Relaxed structures from a DFT study of a Si dangling bond (backed by three Si, a model of the Pb1 centre) near the interface of SiO2 on Si(001) (model 4)

They can include metastable forms and reference structures, such as a clean host or a free molecule. Learned potentials proposed many of the starting structures, and made any amorphous part.

A periodic cell (H11O218Si330, charge +1), relaxed in HSE06:
559
Lattice="11.5491 11.5491 0 -11.5491 11.5491 0 0.6552 -0.0234 34.7783" pbc="T T T"
Si 10.444 11.555 0.239
O -3.764 7.352 0.306
Si -1.066 11.559 0.25
O -3.769 18.905 0.283
Si -5.411 11.213 0.395
Si 6.174 11.207 0.367
O 9.932 13.052 0.519
Si -5.319 7.717 0.584
Si 6.224 7.72 0.569
O -1.611 13.049 0.568
Si 1.319 3.989 0.787
Si 1.307 11.541 0.799
Si 1.328 15.499 0.81
Si -1.07 4.205 0.943
O -5.324 12.745 0.935
O 6.243 12.738 0.913
Si -1.058 15.746 0.951
O -5.979 6.341 1.122
O 5.572 6.345 1.118
Si -0.901 7.711 1.103
Si 1.487 7.703 1.086
Si -10.333 11.542 1.117
Si 1.474 19.226 1.095
Si -0.912 19.26 1.097
O -1.846 10.742 1.41
O 9.716 10.758 1.431
O -5.624 15.322 1.706
O 5.923 15.314 1.7
Si 1.99 2.007 1.976
Si -1.727 2.261 2.011
Si 5.999 9.551 2.036
Si 1.876 13.495 2.029
Si -1.708 13.814 2.045
Si -5.542 9.547 2.053
Si 2.002 5.731 2.246
Si 1.94 9.698 2.192
Si 5.979 13.738 2.183
Si -5.546 13.754 2.201
Si -9.568 9.639 2.254
Si -5.681 16.847 2.324
Si 5.864 16.837 2.323
Si 1.996 17.257 2.257
Si -1.597 5.907 2.378
Si -1.663 9.451 2.399
Si -1.596 17.453 2.377
Si -1.682 20.985 2.4
Si 3.915 13.425 3.344
Si -7.504 9.585 3.419
Si 4.006 9.598 3.368
Si -7.591 13.435 3.384
Si 0.102 1.843 3.478
Si -3.663 5.717 3.509
Si -3.699 9.511 3.545
Si 7.83 9.509 3.539
Si -3.601 13.495 3.474
Si 7.932 13.488 3.457
Si -3.661 17.27 3.511
Si 3.938 5.634 3.594
Si 0.104 13.463 3.551
Si 3.937 17.173 3.598
Si 0.229 5.743 3.769
Si 0.206 9.626 3.763
Si 0.222 17.282 3.779
Si 0.168 21.164 3.785
Si -7.556 7.647 4.829
Si 3.985 7.67 4.805
Si -7.535 11.517 4.792
Si -3.647 11.521 4.812
Si 4.005 11.517 4.767
Si 7.898 11.52 4.803
Si -3.632 3.806 4.891
Si -3.727 7.614 4.911
Si 3.932 15.244 4.896
Si -7.606 15.266 4.911
Si -3.628 15.363 4.904
Si -3.731 19.164 4.911
Si 0.187 3.746 4.954
Si -11.377 11.58 4.993
Si 0.167 11.588 4.988
Si 0.155 15.312 5.005
Si 0.204 7.679 5.061
Si 0.209 19.207 5.072
Si -5.656 7.646 6.232
Si 5.881 7.653 6.221
Si -5.597 11.54 6.166
Si 5.939 11.538 6.151
Si -5.614 15.335 6.198
Si 5.925 15.327 6.186
Si 2.087 3.742 6.322
Si -1.755 3.775 6.285
Si -1.794 7.649 6.278
Si 2.155 7.675 6.314
Si -9.405 11.531 6.264
Si -1.787 11.522 6.275
Si 2.14 11.532 6.253
Si 9.755 11.522 6.271
Si -1.77 15.35 6.323
Si 2.085 15.297 6.326
Si -1.8 19.203 6.282
Si 2.159 19.219 6.327
Si 5.92 9.605 7.545
Si -1.756 5.721 7.614
Si 2.113 5.715 7.622
Si -9.429 9.609 7.647
Si -5.627 9.602 7.553
Si -1.783 9.58 7.614
Si 2.121 9.613 7.639
Si -5.604 13.434 7.584
Si 5.942 13.429 7.575
Si -5.643 17.265 7.566
Si -1.77 17.285 7.64
Si 2.118 17.259 7.634
Si 5.909 17.253 7.564
Si -1.782 21.131 7.614
Si -9.435 13.405 7.684
Si -1.786 13.424 7.657
Si 2.113 13.404 7.679
Si 9.767 13.424 7.65
Si -3.709 5.718 8.925
Si -3.717 9.576 8.94
Si 7.828 9.579 8.937
Si -3.721 17.284 8.94
Si 0.155 1.863 8.992
Si 0.171 5.725 8.959
Si 4.029 5.708 8.979
Si -7.5 9.606 8.992
Si 0.156 9.575 8.96
Si 4.046 9.607 8.987
Si -7.497 13.445 8.996
Si -3.711 13.436 8.988
Si 0.156 13.413 8.991
Si 4.051 13.444 8.992
Si 7.836 13.437 8.979
Si 0.171 17.277 8.965
Si 4.035 17.258 8.985
Si 0.155 21.125 8.965
Si 0.16 3.811 10.33
Si -3.704 7.639 10.292
Si 0.167 7.64 10.318
Si 4.036 7.644 10.32
Si 7.839 7.65 10.302
Si -3.715 11.488 10.303
Si 0.133 11.491 10.332
Si 4.041 11.532 10.348
Si 7.835 11.49 10.298
Si 11.681 11.491 10.334
Si -3.703 15.384 10.322
Si 0.159 15.359 10.331
Si 7.847 15.38 10.319
Si 0.168 19.189 10.324
Si 4.039 19.192 10.325
Si -7.507 11.532 10.352
Si -7.509 15.363 10.368
Si 4.041 15.36 10.368
Si -9.472 11.493 11.65
Si 2.077 11.494 11.648
Si -1.78 3.843 11.678
Si 2.085 3.806 11.687
Si -5.593 7.63 11.698
Si -1.777 7.642 11.653
Si 2.1 7.619 11.667
Si 5.949 7.634 11.701
Si -5.586 11.523 11.708
Si -1.81 11.51 11.668
Si 5.963 11.525 11.704
Si 9.737 11.51 11.668
Si -5.582 15.386 11.727
Si -1.78 15.393 11.679
Si 2.086 15.356 11.687
Si 5.969 15.385 11.726
Si -1.778 19.193 11.656
Si 2.102 19.169 11.671
Si 2.048 1.862 13.001
Si -5.623 9.573 13.015
Si -1.779 9.569 12.992
Si 2.1 9.559 12.981
Si 5.922 9.577 13.016
Si 9.77 9.571 12.994
Si 2.049 13.411 13
Si -1.848 13.46 13.005
Si 9.7 13.46 13.005
Si 2.101 21.108 12.985
Si 2.099 5.714 13.077
Si 5.977 5.739 13.126
Si -1.771 5.754 13.076
Si -5.529 13.458 13.06
Si 6.021 13.458 13.06
Si -1.771 17.304 13.076
Si 2.1 17.262 13.08
Si 5.979 17.286 13.126
Si 0.067 1.889 14.308
Si -3.699 9.607 14.339
Si 0.173 9.591 14.303
Si 7.848 9.608 14.338
Si -7.517 13.35 14.256
Si 0.068 13.439 14.307
Si 4.032 13.351 14.255
Si 0.173 21.141 14.306
Si 0.157 5.768 14.434
Si -7.55 9.497 14.364
Si 3.996 9.499 14.364
Si 0.157 17.317 14.435
Si 4.028 5.688 14.454
Si -3.648 5.774 14.528
Si -3.653 13.545 14.54
Si 7.895 13.546 14.541
Si 4.03 17.236 14.456
Si -3.648 17.324 14.527
Si -7.493 11.449 15.635
Si 0.146 11.515 15.639
Si 4.054 11.45 15.634
Si 11.693 11.516 15.641
Si 0.051 3.78 15.704
Si -3.619 11.501 15.709
Si 7.928 11.501 15.709
Si -7.573 15.2 15.655
Si 3.977 15.199 15.657
Si 0.052 15.329 15.704
Si 3.985 7.623 15.803
Si 0.161 7.749 15.751
Si -3.714 7.774 15.788
Si 7.833 7.775 15.786
Si 3.989 19.172 15.806
Si 0.161 19.298 15.753
Si -3.549 3.936 16.056
Si -3.548 15.485 16.052
Si 2.014 3.361 16.826
Si 2.014 14.911 16.828
Si -9.442 11.834 16.854
Si 2.107 11.835 16.855
Si -5.56 11.587 16.978
Si 5.987 11.588 16.977
Si -1.772 19.691 17.049
Si 5.917 7.606 17.145
Si -1.769 8.141 17.05
Si -1.707 11.254 17.052
Si 9.839 11.255 17.055
Si -5.63 7.606 17.15
Si 2.044 7.711 17.153
O 6.776 15.55 17.176
O -4.772 15.551 17.172
Si 2.047 19.258 17.152
O 2.046 1.827 17.396
Si -1.594 3.955 17.399
O 2.043 13.377 17.397
Si -6.114 14.653 17.394
Si 5.433 14.653 17.4
Si -1.595 15.502 17.397
O -5.592 13.127 17.475
O 5.954 13.127 17.479
O -1.709 9.696 17.581
O 9.838 9.697 17.581
H -5.581 6.265 17.781
H 5.966 6.265 17.777
O 1.983 4.336 18.114
O 1.987 15.886 18.116
O -9.402 10.889 18.161
O 2.149 10.89 18.162
O -5.473 10.641 18.31
O 6.074 10.64 18.307
O -1.645 12.261 18.339
O 9.897 12.263 18.342
O -1.799 7.193 18.374
O -1.805 18.741 18.372
Si 1.854 5.876 18.565
Si 1.854 17.426 18.568
Si -5.956 9.183 18.848
Si 5.592 9.181 18.842
Si 2.44 9.425 18.772
O -6.909 14.835 18.796
O 4.638 14.834 18.802
Si 2.44 20.973 18.769
Si -1.199 5.789 18.938
Si -1.201 17.337 18.934
Si -1.711 2.214 18.981
Si -1.71 13.761 18.979
O -7.544 9.263 19.136
O 4.005 9.261 19.138
O 0.385 5.994 19.244
O 0.381 17.544 19.238
O 3.108 6.103 19.542
O 3.098 17.653 19.557
O -3.114 13.911 19.778
O 8.435 13.925 19.78
O -0.519 2.463 20.065
O -0.52 14.014 20.064
O 6.32 8.813 20.249
O 1.646 9.462 20.184
O 1.646 21.006 20.18
O -5.236 8.818 20.26
H -1.416 9.629 20.323
Si -6.969 14.348 20.343
H -1.395 21.172 20.311
O -1.902 5.546 20.376
Si 4.578 14.349 20.351
O -1.902 17.092 20.372
O 5.415 6.378 20.688
O -5.516 13.801 20.735
O 6.031 13.797 20.737
O 5.402 17.937 20.702
Si 3.954 5.718 20.845
O -10.643 11.994 20.78
O 0.907 11.999 20.783
O -7.936 13.132 20.808
O 3.607 13.139 20.824
Si 3.946 17.269 20.859
O 4.129 4.137 21.125
Si -3.992 13.969 21.128
Si 7.555 13.973 21.129
O 4.131 15.688 21.134
Si -5.236 7.578 21.308
Si 6.32 7.572 21.297
Si 0.15 1.748 21.354
Si -10.162 10.552 21.354
Si 1.383 10.556 21.358
Si 0.143 13.299 21.355
O -3.735 7.062 21.495
O -3.729 18.61 21.495
Si -2.264 6.439 21.685
Si -1.208 9.258 21.725
Si -2.258 17.986 21.682
Si -1.197 20.805 21.715
O -1.206 7.639 21.886
O -3.844 15.375 21.92
O 7.692 15.376 21.929
O -1.199 19.186 21.881
O 3.105 6.34 22.05
O 3.093 17.881 22.068
O 1.008 2.82 22.226
O -8.806 10.939 22.155
O 2.736 10.943 22.165
Si -7.919 12.312 22.248
O -3.541 12.825 22.182
O 8.015 12.827 22.177
O 0.989 14.377 22.233
O 0.214 9.872 22.253
Si 3.616 12.321 22.265
O 0.221 21.417 22.253
O -0.956 12.684 22.352
O 10.602 12.693 22.36
O -2.452 9.861 22.58
O 9.104 9.867 22.557
H -6.559 11.924 22.614
H 4.975 11.941 22.641
O -5.857 7.977 22.744
O 5.69 7.973 22.728
O -2.232 5.49 23.007
O -2.221 17.038 23.003
Si -2.281 12.94 23.205
Si 9.271 12.945 23.205
Si -3.121 4.176 23.326
Si -3.11 15.723 23.318
O -8.505 13.315 23.394
O 3.016 13.319 23.408
Si 1.926 2.919 23.579
Si 2.849 5.977 23.588
Si 1.897 14.472 23.593
Si 2.844 17.526 23.608
O -2.247 2.901 23.808
O 2.568 4.395 23.76
O -2.239 14.447 23.804
O 2.542 15.947 23.786
O 1.557 6.848 24.036
Si -2.799 10.262 24.1
Si 8.744 10.264 24.075
O 1.57 18.416 24.067
Si -6.157 7.545 24.269
Si 5.391 7.546 24.253
O 7.162 10.158 24.342
O -2.387 11.816 24.349
O 9.161 11.813 24.341
O 4.197 6.456 24.371
O -4.377 10.152 24.387
O 4.202 17.998 24.382
O -4.189 16.007 24.487
O 7.353 16.009 24.5
O 1.07 2.639 24.935
O -4.805 6.939 24.942
O 6.742 6.938 24.926
O 1.024 14.184 24.939
O 9.546 9.246 25.021
O -1.982 9.251 25.04
O -6.51 8.868 25.134
O 5.04 8.871 25.116
Si 0.926 7.063 25.495
Si 0.931 18.654 25.52
Si -4.306 5.581 25.647
Si -5.44 10.004 25.587
Si 6.115 10.007 25.556
Si -4.299 17.131 25.63
O -0.373 6.112 25.722
O -0.355 17.685 25.748
O 0.434 8.581 25.819
O 5.309 11.37 25.847
O 0.416 20.169 25.818
O -6.248 11.369 25.868
O -6.378 13.965 25.941
O 5.189 13.965 25.886
H -6.092 14.835 26.234
H 5.436 14.841 26.196
Si -1.051 9.043 26.329
Si -1.078 20.612 26.318
O -2.895 5.701 26.4
O -2.885 17.263 26.377
Si 0.929 2.296 26.502
O 2.114 6.568 26.475
Si 0.893 13.854 26.511
O 2.116 18.209 26.522
O -0.315 1.302 26.747
Si -6.079 12.662 26.827
Si 5.479 12.672 26.791
O -0.338 12.85 26.79
O -5.392 16.686 26.756
O 6.143 16.693 26.771
Si -1.48 6.253 26.904
O -4.604 9.558 26.92
O 6.973 9.552 26.872
Si -1.484 17.823 26.908
O -9.303 13.076 27.017
O 2.231 13.116 27.016
O -1.621 7.83 27.248
O -1.107 10.387 27.178
O 10.394 10.414 27.157
O -1.638 19.401 27.245
O 0.731 3.607 27.427
O -4.579 12.632 27.419
O 6.977 12.641 27.389
O 0.682 15.173 27.419
Si 10.63 11.836 27.841
O 2.679 10.685 27.936
Si -0.914 11.809 27.878
Si 2.609 6.584 27.999
O -8.893 10.661 28.011
Si 2.593 18.151 28.05
Si 5.734 5.923 28.118
O 4.141 6.104 28.124
O -7.058 12.551 28.131
O 4.497 12.584 28.094
Si 5.716 17.477 28.134
O 4.125 17.664 28.142
O -0.959 5.445 28.204
O 6.552 7.314 28.238
O 4.862 9.261 28.242
Si -8.64 12.255 28.222
Si 2.918 12.274 28.192
O -0.981 17.021 28.219
O -5.007 7.313 28.262
Si -5.146 8.925 28.302
Si 6.432 8.928 28.259
O -6.719 9.237 28.295
O 9.317 12.532 28.44
O 2.476 8.103 28.508
O -2.25 12.449 28.491
Si 0.381 4.631 28.623
Si 0.349 16.185 28.629
O 2.46 19.64 28.648
Si 3.345 9.434 28.7
Si 7.799 12.917 28.735
Si -8.218 9.428 28.796
Si -3.759 12.887 28.771
O 1.644 5.621 28.858
O 1.626 17.156 28.864
O 0.066 11.507 29.119
O 11.592 11.522 29.093
O 7.616 14.475 29.13
O -3.904 14.453 29.155
O -5.356 16.631 29.402
O 6.161 16.636 29.421
O 7.217 9.535 29.534
O -4.387 9.536 29.59
O 2.306 12.649 29.663
O -9.271 12.657 29.679
O 0.117 3.909 30.034
O -4.339 12.083 30.043
O 7.268 12.084 30.008
O 0.079 15.454 30.033
Si -4.803 15.327 30.158
Si 6.724 15.326 30.157
Si 0.912 0.485 30.337
O 3.414 9.737 30.267
Si 0.951 12.031 30.348
O -8.119 9.77 30.36
Si 7.301 10.642 30.72
O -6.101 14.544 30.745
O 5.438 14.528 30.745
H -4.49 6.92 30.77
H 7.051 6.923 30.76
Si -4.316 10.647 30.773
O 0.05 1.568 31.16
O 0.09 13.117 31.166
O 1.252 22.357 31.346
Si 0.119 3.153 31.45
O 1.315 10.818 31.362
O -3.89 15.808 31.406
O 7.645 15.8 31.402
O -4.66 7.498 31.515
O 6.869 7.507 31.497
Si 0.116 14.702 31.453
Si 2.533 9.786 31.597
O 8.66 10.575 31.621
Si -9.056 9.823 31.655
O -2.954 10.581 31.661
O 6.027 10.551 31.706
O -5.601 10.562 31.758
O 2.007 8.314 32.034
O 2.003 19.888 32.094
O 1.455 3.334 32.324
O 4.35 7.118 32.275
Si -6.539 14.213 32.27
Si 5.007 14.18 32.269
O 1.449 14.93 32.315
O 4.359 18.712 32.286
O -1.09 3.677 32.374
O -7.05 12.705 32.395
O 4.524 12.659 32.362
O -1.1 15.198 32.385
Si -5.636 7.034 32.704
Si 5.906 7.032 32.693
O 3.584 10.268 32.721
Si 4.937 11.14 32.733
O 3.916 3.713 32.806
O 2.179 5.757 32.825
O -8.093 10.396 32.828
Si -6.676 11.184 32.788
O 3.907 15.214 32.819
Si 2.859 7.221 32.88
O 2.221 17.313 32.859
Si 2.875 18.784 32.909
Si -4.353 15.787 32.967
Si 7.181 15.779 32.963
Si 9.203 10.298 33.118
Si 2.449 4.206 33.231
O -2.021 8.747 33.203
Si -2.376 10.323 33.151
O -5.233 14.449 33.203
O 6.315 14.433 33.2
O -5.283 17.084 33.184
O 6.244 17.074 33.182
O -2.007 20.272 33.172
O -1.478 6.14 33.306
Si 2.455 15.749 33.255
O -1.466 17.669 33.305
O 10.607 11.047 33.553
O -0.994 11.098 33.564
Si -1.536 4.542 33.67
Si -1.527 16.07 33.683
O -3.1 4.197 33.942
O -5.383 8.043 33.949
O 6.155 8.045 33.937
O -3.095 15.743 33.956
Si -1.764 7.49 34.175
O -3.501 10.794 34.226
O 8.107 10.8 34.206
O 5.494 11.097 34.242
Si -1.764 19.021 34.16
O -6.12 11.126 34.297
H 2.737 11.555 34.33
O 2.903 7.693 34.416
O 2.926 19.257 34.449
